Relaxed structures from a DFT study of an adlayer of CH3 on Ru(0001)

They can include metastable forms and reference structures, such as a clean host or a free molecule. Learned potentials proposed many of the starting structures, and made any amorphous part.

A slab (C12H36Ru64), relaxed in rev-vdW-DF2 with the first 32 atoms held:
112
Lattice="10.8425 0 0 -5.4212 9.3898 0 0 0 22.5" pbc="T T F"
Ru 0 1.565 6
Ru 2.711 1.565 6
Ru 5.421 1.565 6
Ru 8.132 1.565 6
Ru -1.355 3.912 6
Ru 1.355 3.912 6
Ru 4.066 3.912 6
Ru 6.777 3.912 6
Ru -2.711 6.26 6
Ru 0 6.26 6
Ru 2.711 6.26 6
Ru 5.421 6.26 6
Ru -4.066 8.607 6
Ru -1.355 8.607 6
Ru 1.355 8.607 6
Ru 4.066 8.607 6
Ru 1.355 0.783 8.138
Ru 4.066 0.783 8.138
Ru 6.777 0.783 8.138
Ru 9.487 0.783 8.138
Ru 0 3.13 8.138
Ru 2.711 3.13 8.138
Ru 5.421 3.13 8.138
Ru 8.132 3.13 8.138
Ru -1.355 5.477 8.138
Ru 1.355 5.477 8.138
Ru 4.066 5.477 8.138
Ru 6.777 5.477 8.138
Ru -2.711 7.825 8.138
Ru 0 7.825 8.138
Ru 2.711 7.825 8.138
Ru 5.421 7.825 8.138
Ru -0.009 1.571 10.238
Ru 4.053 3.897 10.247
Ru -2.72 6.266 10.238
Ru 1.343 8.592 10.248
Ru 2.733 1.538 10.26
Ru 5.401 1.533 10.276
Ru 8.145 1.563 10.282
Ru -1.367 3.913 10.26
Ru 1.373 3.943 10.261
Ru 6.811 3.922 10.274
Ru 0.023 6.233 10.26
Ru 2.69 6.228 10.276
Ru 5.434 6.258 10.282
Ru -4.077 8.608 10.26
Ru -1.337 8.638 10.261
Ru 4.101 8.617 10.274
Ru 6.761 0.742 12.298
Ru 1.259 0.793 12.296
Ru 2.746 3.065 12.308
Ru 5.44 3.12 12.256
Ru -0.004 3.223 12.281
Ru 4.05 5.437 12.297
Ru -1.452 5.488 12.296
Ru 0.035 7.76 12.308
Ru 2.73 7.815 12.256
Ru -2.714 7.917 12.281
Ru 8.143 3.074 12.411
Ru 5.432 7.768 12.411
Ru 9.473 0.712 12.511
Ru 6.762 5.407 12.511
Ru 1.34 5.486 13.049
Ru 4.051 0.791 13.05
H -0.546 3.472 14.008
C 5.473 4.551 13.987
H -3.258 8.168 14.008
C 2.763 9.246 13.987
H 2.525 3.255 14.068
H 5.388 3.407 14.102
H -0.187 7.949 14.068
H 2.676 8.102 14.102
H 7.14 0.243 14.179
C -0.09 1.024 14.236
H 1.009 1.294 14.165
H 4.429 4.937 14.178
C -2.801 5.719 14.236
H -1.702 5.989 14.166
C 3.179 2.323 14.353
C 0.305 4.159 14.376
C 0.468 7.018 14.353
C -2.406 8.854 14.377
C 8.049 2.788 14.579
C 5.337 7.483 14.579
H -0.498 1.878 14.777
H -3.21 6.572 14.777
H 8.701 0.084 14.932
H 10.717 0.167 14.9
H 5.99 4.778 14.931
H 8.005 4.861 14.899
C 5.13 0.819 15
H 8.082 1.772 14.957
H 3.944 2.805 14.968
H 7.132 3.227 14.983
H 0.959 3.532 14.993
C 2.419 5.514 15
H 5.369 6.466 14.957
H 1.233 7.5 14.968
H 4.421 7.923 14.982
H -1.753 8.227 14.994
H 2.397 0.053 15.069
H 5.812 1.673 15.065
H 2.487 1.834 15.052
H 8.885 3.308 15.065
H -0.314 4.747 15.068
H 3.101 6.368 15.066
H -0.223 6.528 15.052
H 6.174 8.002 15.063
H 2.978 4.602 15.227
H 0.267 9.296 15.226
H 4.378 0.921 15.792
H 1.667 5.616 15.792

A slab (C13H39Ru64), relaxed in rev-vdW-DF2 with the first 32 atoms held:
116
Lattice="10.8425 0 0 -5.4212 9.3898 0 0 0 22.5" pbc="T T F"
Ru 0 1.565 6
Ru 2.711 1.565 6
Ru 5.421 1.565 6
Ru 8.132 1.565 6
Ru -1.355 3.912 6
Ru 1.355 3.912 6
Ru 4.066 3.912 6
Ru 6.777 3.912 6
Ru -2.711 6.26 6
Ru 0 6.26 6
Ru 2.711 6.26 6
Ru 5.421 6.26 6
Ru -4.066 8.607 6
Ru -1.355 8.607 6
Ru 1.355 8.607 6
Ru 4.066 8.607 6
Ru 1.355 0.783 8.138
Ru 4.066 0.783 8.138
Ru 6.777 0.783 8.138
Ru 9.487 0.783 8.138
Ru 0 3.13 8.138
Ru 2.711 3.13 8.138
Ru 5.421 3.13 8.138
Ru 8.132 3.13 8.138
Ru -1.355 5.477 8.138
Ru 1.355 5.477 8.138
Ru 4.066 5.477 8.138
Ru 6.777 5.477 8.138
Ru -2.711 7.825 8.138
Ru 0 7.825 8.138
Ru 2.711 7.825 8.138
Ru 5.421 7.825 8.138
Ru 0.026 1.568 10.249
Ru 5.429 1.559 10.243
Ru 1.376 3.902 10.209
Ru 6.821 3.899 10.239
Ru 1.362 8.579 10.235
Ru 4.048 8.578 10.234
Ru 2.707 1.572 10.29
Ru 8.121 1.604 10.256
Ru -1.378 3.879 10.259
Ru 4.056 3.918 10.312
Ru 5.389 6.249 10.272
Ru -2.697 6.263 10.258
Ru 0.001 6.3 10.293
Ru 2.705 6.267 10.26
Ru -4.034 8.608 10.271
Ru -1.325 8.59 10.312
Ru 9.489 0.797 12.242
Ru 4.06 0.817 12.337
Ru 6.774 0.761 12.266
Ru 0.041 3.089 12.263
Ru 5.539 3.106 12.264
Ru -1.415 5.41 12.302
Ru 1.386 5.43 12.261
Ru 6.765 5.483 12.276
Ru 5.417 7.846 12.258
Ru 1.319 0.774 12.405
Ru -2.746 7.798 12.375
Ru 2.76 3.088 12.541
Ru 4.141 5.5 12.487
Ru 2.748 7.784 12.62
Ru -0.064 7.765 12.68
Ru 8.213 3.071 13.028
C 1.366 8.709 13.782
H 6.623 0.527 13.959
H 9.743 0.475 13.982
C 1.329 3.922 13.963
C 4.031 8.743 13.952
H 0.38 3.312 14.136
H 5.55 3.284 14.067
H 0.934 4.992 14.077
H -1.336 5.623 14.079
H 5.014 8.226 14.149
H 6.574 5.407 14.226
C 5.464 5.604 14.212
H 4.216 1.24 14.303
C 3.601 2.21 14.321
C -1.807 4.587 14.349
C 6.592 2.966 14.388
H 3.134 5.34 14.366
C 2.868 6.42 14.389
C -3.174 7.664 14.472
C 1.096 0.852 14.58
H 5.363 6.559 14.721
H 1.857 6.435 14.791
H -4.191 7.908 14.765
H 6.428 2.014 14.9
H 4.23 2.909 14.879
H 1.855 3.784 14.923
H 5.063 4.835 14.881
H -2.953 6.678 14.876
C -0.382 7.478 14.863
H -2.516 8.393 14.945
H 1.54 8.555 14.858
H 0.33 0.224 15.04
H 2.033 0.488 14.993
H 0.926 1.855 14.973
H 2.776 1.973 14.982
C 8.795 2.156 14.976
H -1.001 4.192 14.976
H -2.607 4.908 15.031
H 3.566 8.721 14.953
H 8.294 1.196 15.128
H -0.966 2.034 15.06
H 3.535 6.86 15.136
H 6.754 3.722 15.169
H -1.224 6.861 15.159
H -0.547 8.471 15.308
H 0.497 7.043 15.355
H 8.475 2.817 15.791
H 4.439 0.936 17.052
H 6.214 0.714 17.169
C 5.34 1.204 17.617
H 5.479 2.292 17.589
H 5.231 0.874 18.656

A slab (C13H39Ru64), relaxed in rev-vdW-DF2 with the first 32 atoms held:
116
Lattice="10.8425 0 0 -5.4212 9.3898 0 0 0 22.5" pbc="T T F"
Ru 0 1.565 6
Ru 2.711 1.565 6
Ru 5.421 1.565 6
Ru 8.132 1.565 6
Ru -1.355 3.912 6
Ru 1.355 3.912 6
Ru 4.066 3.912 6
Ru 6.777 3.912 6
Ru -2.711 6.26 6
Ru 0 6.26 6
Ru 2.711 6.26 6
Ru 5.421 6.26 6
Ru -4.066 8.607 6
Ru -1.355 8.607 6
Ru 1.355 8.607 6
Ru 4.066 8.607 6
Ru 1.355 0.783 8.138
Ru 4.066 0.783 8.138
Ru 6.777 0.783 8.138
Ru 9.487 0.783 8.138
Ru 0 3.13 8.138
Ru 2.711 3.13 8.138
Ru 5.421 3.13 8.138
Ru 8.132 3.13 8.138
Ru -1.355 5.477 8.138
Ru 1.355 5.477 8.138
Ru 4.066 5.477 8.138
Ru 6.777 5.477 8.138
Ru -2.711 7.825 8.138
Ru 0 7.825 8.138
Ru 2.711 7.825 8.138
Ru 5.421 7.825 8.138
Ru 0.03 1.56 10.244
Ru 8.132 1.607 10.238
Ru -1.385 3.887 10.248
Ru 1.384 3.899 10.209
Ru 6.81 3.895 10.247
Ru 1.363 8.578 10.225
Ru 4.049 8.589 10.225
Ru 2.723 1.581 10.3
Ru 5.399 1.563 10.252
Ru 4.039 3.902 10.317
Ru -2.704 6.265 10.25
Ru 0 6.297 10.285
Ru 2.707 6.283 10.26
Ru 5.391 6.258 10.256
Ru -4.033 8.617 10.276
Ru -1.334 8.598 10.305
Ru 6.787 0.769 12.215
Ru 9.491 0.806 12.238
Ru 0.03 3.096 12.242
Ru 5.491 3.09 12.301
Ru -1.438 5.434 12.286
Ru 1.4 5.447 12.251
Ru 6.736 5.486 12.265
Ru 5.4 7.855 12.253
Ru 1.357 0.81 12.419
Ru 4.08 0.753 12.436
Ru 4.128 5.501 12.392
Ru -2.787 7.8 12.387
Ru -0.047 7.657 12.72
Ru 2.725 7.779 12.699
Ru 2.734 3.187 12.788
Ru 8.17 3.093 13.016
H 0.223 9.004 13.818
H 7.176 0.614 13.91
C 1.103 3.979 13.924
C 1.435 8.837 13.88
H 9.761 0.533 13.968
H 0.039 3.46 13.97
H 0.842 5.109 13.967
H -1.771 5.731 14.023
C 4.054 8.788 13.969
H 5.386 2.951 14.073
H 6.491 5.457 14.207
C 5.38 5.611 14.152
H 5.036 8.284 14.162
C 6.52 2.943 14.34
C -2.015 4.64 14.33
H 2.97 5.548 14.406
C -3.303 7.677 14.479
C 4.294 0.64 14.601
C 1.113 0.985 14.573
C 2.75 6.604 14.553
H 5.231 6.553 14.672
H 4.974 4.808 14.764
H -4.324 7.918 14.766
H 0.845 1.976 14.931
H 6.549 2.019 14.916
H -3.099 6.701 14.92
C -0.331 7.015 14.854
H 0.382 0.301 15.007
H 2.053 0.712 15.039
H 5.207 1.089 14.995
H 3.48 1.208 15.015
C 8.797 2.247 14.996
C 3.31 3.3 14.951
H 1.291 3.852 15.001
H -1.161 4.362 14.953
H 8.015 4.874 15.032
H 1.783 6.671 15.04
H -2.681 8.422 14.965
H 1.549 8.695 14.967
H 3.621 8.805 14.983
H -1.181 9.028 15.013
H -0.96 2.186 15.097
H 6.561 3.758 15.072
H 0.011 6.005 15.096
H 8.369 1.259 15.189
H 4.312 2.994 15.25
H -1.367 7.08 15.175
H 3.507 6.976 15.251
H 3.149 4.301 15.371
H 2.616 2.637 15.477
H 0.226 7.692 15.509
H 8.42 2.904 15.79

A slab (C13H39Ru64), relaxed in rev-vdW-DF2 with the first 32 atoms held:
116
Lattice="10.8425 0 0 -5.4212 9.3898 0 0 0 22.5" pbc="T T F"
Ru 0 1.565 6
Ru 2.711 1.565 6
Ru 5.421 1.565 6
Ru 8.132 1.565 6
Ru -1.355 3.912 6
Ru 1.355 3.912 6
Ru 4.066 3.912 6
Ru 6.777 3.912 6
Ru -2.711 6.26 6
Ru 0 6.26 6
Ru 2.711 6.26 6
Ru 5.421 6.26 6
Ru -4.066 8.607 6
Ru -1.355 8.607 6
Ru 1.355 8.607 6
Ru 4.066 8.607 6
Ru 1.355 0.783 8.138
Ru 4.066 0.783 8.138
Ru 6.777 0.783 8.138
Ru 9.487 0.783 8.138
Ru 0 3.13 8.138
Ru 2.711 3.13 8.138
Ru 5.421 3.13 8.138
Ru 8.132 3.13 8.138
Ru -1.355 5.477 8.138
Ru 1.355 5.477 8.138
Ru 4.066 5.477 8.138
Ru 6.777 5.477 8.138
Ru -2.711 7.825 8.138
Ru 0 7.825 8.138
Ru 2.711 7.825 8.138
Ru 5.421 7.825 8.138
Ru 0.031 1.554 10.24
Ru 8.131 1.603 10.246
Ru -1.388 3.886 10.241
Ru 1.394 3.899 10.193
Ru 2.728 6.269 10.236
Ru 4.037 8.585 10.233
Ru 2.723 1.584 10.29
Ru 5.413 1.566 10.272
Ru 6.811 3.895 10.254
Ru -2.712 6.268 10.251
Ru 0.006 6.278 10.259
Ru 5.385 6.25 10.261
Ru -4.024 8.622 10.255
Ru -1.34 8.602 10.29
Ru 1.357 8.574 10.287
Ru 4.051 3.915 10.35
Ru 9.511 0.832 12.24
Ru 0.041 3.095 12.217
Ru 1.416 5.432 12.211
Ru 5.417 7.867 12.231
Ru 6.803 0.805 12.254
Ru 5.516 3.105 12.327
Ru -1.424 5.439 12.267
Ru 6.736 5.496 12.272
Ru 1.372 0.807 12.412
Ru 4.104 0.754 12.394
Ru -2.766 7.812 12.392
Ru -0.043 7.643 12.476
Ru 4.108 5.543 12.604
Ru 2.773 3.151 12.749
Ru 2.705 7.885 12.692
Ru 8.238 3.132 13.04
C 1.133 3.932 13.877
H 0.764 5.026 13.876
H 5.369 8.38 13.948
C 4.246 8.682 13.902
H 9.718 0.43 14.05
H 7.532 0.859 13.984
H 0.114 3.338 13.96
H -1.711 5.801 14.005
H 5.508 3.11 14.129
H 6.589 5.453 14.149
C 5.47 5.654 14.232
C 1.802 9.167 14.156
C -1.919 4.705 14.325
C 2.978 6.286 14.306
H 2.135 7.068 14.258
H 0.743 9.057 14.308
C 6.624 3 14.399
C 4.384 0.61 14.499
C -3.139 7.694 14.527
C 1.151 0.976 14.576
H 2.364 5.498 14.732
C -0.064 7.031 14.699
H 5.441 6.607 14.754
H -0.873 8.981 14.826
H 5.209 1.215 14.861
H 0.983 1.983 14.945
C 3.38 3.214 14.89
H -1.042 4.443 14.92
H 5.137 4.878 14.925
H -4.136 7.966 14.87
H 3.999 8.399 14.941
H 0.364 0.372 15.033
H 2.066 0.614 15.029
H 3.494 0.979 14.986
H 6.619 2.068 14.967
C 8.953 2.344 15.037
H 1.355 3.85 14.954
H -2.717 4.923 15.046
H 0.18 6 14.968
H -2.938 6.714 14.958
H -2.461 8.411 14.982
H -0.802 2.343 15.114
H 6.706 3.804 15.139
H 3.628 6.636 15.116
H -1.061 7.206 15.104
H 2.26 9.027 15.148
H 4.361 2.846 15.174
H 8.604 1.342 15.287
H 3.292 4.225 15.292
H 0.621 7.638 15.299
H 2.663 2.583 15.424
H 8.557 3.002 15.819

A slab (C13H39Ru64), relaxed in rev-vdW-DF2 with the first 32 atoms held:
116
Lattice="10.8425 0 0 -5.4212 9.3898 0 0 0 22.5" pbc="T T F"
Ru 0 1.565 6
Ru 2.711 1.565 6
Ru 5.421 1.565 6
Ru 8.132 1.565 6
Ru -1.355 3.912 6
Ru 1.355 3.912 6
Ru 4.066 3.912 6
Ru 6.777 3.912 6
Ru -2.711 6.26 6
Ru 0 6.26 6
Ru 2.711 6.26 6
Ru 5.421 6.26 6
Ru -4.066 8.607 6
Ru -1.355 8.607 6
Ru 1.355 8.607 6
Ru 4.066 8.607 6
Ru 1.355 0.783 8.138
Ru 4.066 0.783 8.138
Ru 6.777 0.783 8.138
Ru 9.487 0.783 8.138
Ru 0 3.13 8.138
Ru 2.711 3.13 8.138
Ru 5.421 3.13 8.138
Ru 8.132 3.13 8.138
Ru -1.355 5.477 8.138
Ru 1.355 5.477 8.138
Ru 4.066 5.477 8.138
Ru 6.777 5.477 8.138
Ru -2.711 7.825 8.138
Ru 0 7.825 8.138
Ru 2.711 7.825 8.138
Ru 5.421 7.825 8.138
Ru 0.03 1.548 10.23
Ru -1.387 3.879 10.239
Ru 1.396 3.902 10.197
Ru 2.73 6.25 10.236
Ru -2.71 6.263 10.245
Ru -4.03 8.614 10.249
Ru 4.059 8.595 10.228
Ru 2.724 1.587 10.286
Ru 5.434 1.552 10.262
Ru 8.09 1.606 10.28
Ru 4.05 3.904 10.337
Ru 6.809 3.893 10.253
Ru 0.001 6.273 10.258
Ru 5.392 6.254 10.263
Ru -1.339 8.611 10.275
Ru 1.352 8.612 10.306
Ru 9.475 0.848 12.234
Ru 0.034 3.08 12.214
Ru 1.404 5.422 12.219
Ru 5.435 7.872 12.246
Ru 5.537 3.092 12.323
Ru -1.42 5.44 12.253
Ru 6.731 5.505 12.275
Ru 6.774 0.695 12.444
Ru 1.357 0.807 12.375
Ru 4.087 0.769 12.396
Ru -0.028 7.701 12.431
Ru -2.758 7.809 12.374
Ru 2.737 7.802 12.395
Ru 4.101 5.514 12.577
Ru 2.764 3.18 12.802
Ru 8.256 3.143 13.1
C 4.15 8.745 13.833
C 1.071 3.865 13.926
H 0.698 4.942 13.927
H -1.87 5.893 13.917
H 9.577 0.485 14.033
H 0.058 3.253 13.968
H 5.237 8.476 14.034
H 5.455 3.205 14.089
H 2.069 7.152 14.065
H 6.534 5.577 14.176
C 5.409 5.714 14.227
C 2.862 6.342 14.187
C -1.949 4.794 14.304
C 6.575 3.081 14.38
C 7.033 0.221 14.524
C 4.108 0.714 14.508
C 1.007 1.043 14.492
C -3.17 7.69 14.504
H 2.229 5.582 14.632
C -0.099 7.178 14.58
H 0.025 1.434 14.719
H 5.307 6.672 14.729
H -4.215 7.803 14.78
H 3.679 8.429 14.767
H 1.946 8.631 14.837
H -0.944 9.13 14.801
H 3.123 0.864 14.927
H 7.758 0.921 14.892
H 4.763 1.482 14.902
H 1.711 1.74 14.926
H -1.038 4.654 14.884
H 5.082 4.942 14.925
H 0.242 6.181 14.87
H 1.12 0.096 15.015
H 6.084 0.399 15.012
H 6.538 2.177 14.98
C 3.37 3.391 14.957
H 1.271 3.73 15.001
H -2.741 4.987 15.039
H 3.511 6.691 14.997
H -2.861 6.771 15.002
H -1.109 7.274 14.97
H -2.625 8.511 14.958
H 6.65 3.921 15.078
H 0.516 7.875 15.142
C 9.01 2.551 15.174
H 4.397 3.168 15.24
H 3.156 4.391 15.336
H 9.086 1.48 15.375
H -0.853 2.963 15.429
H 2.772 2.693 15.553
H 8.302 2.963 15.905
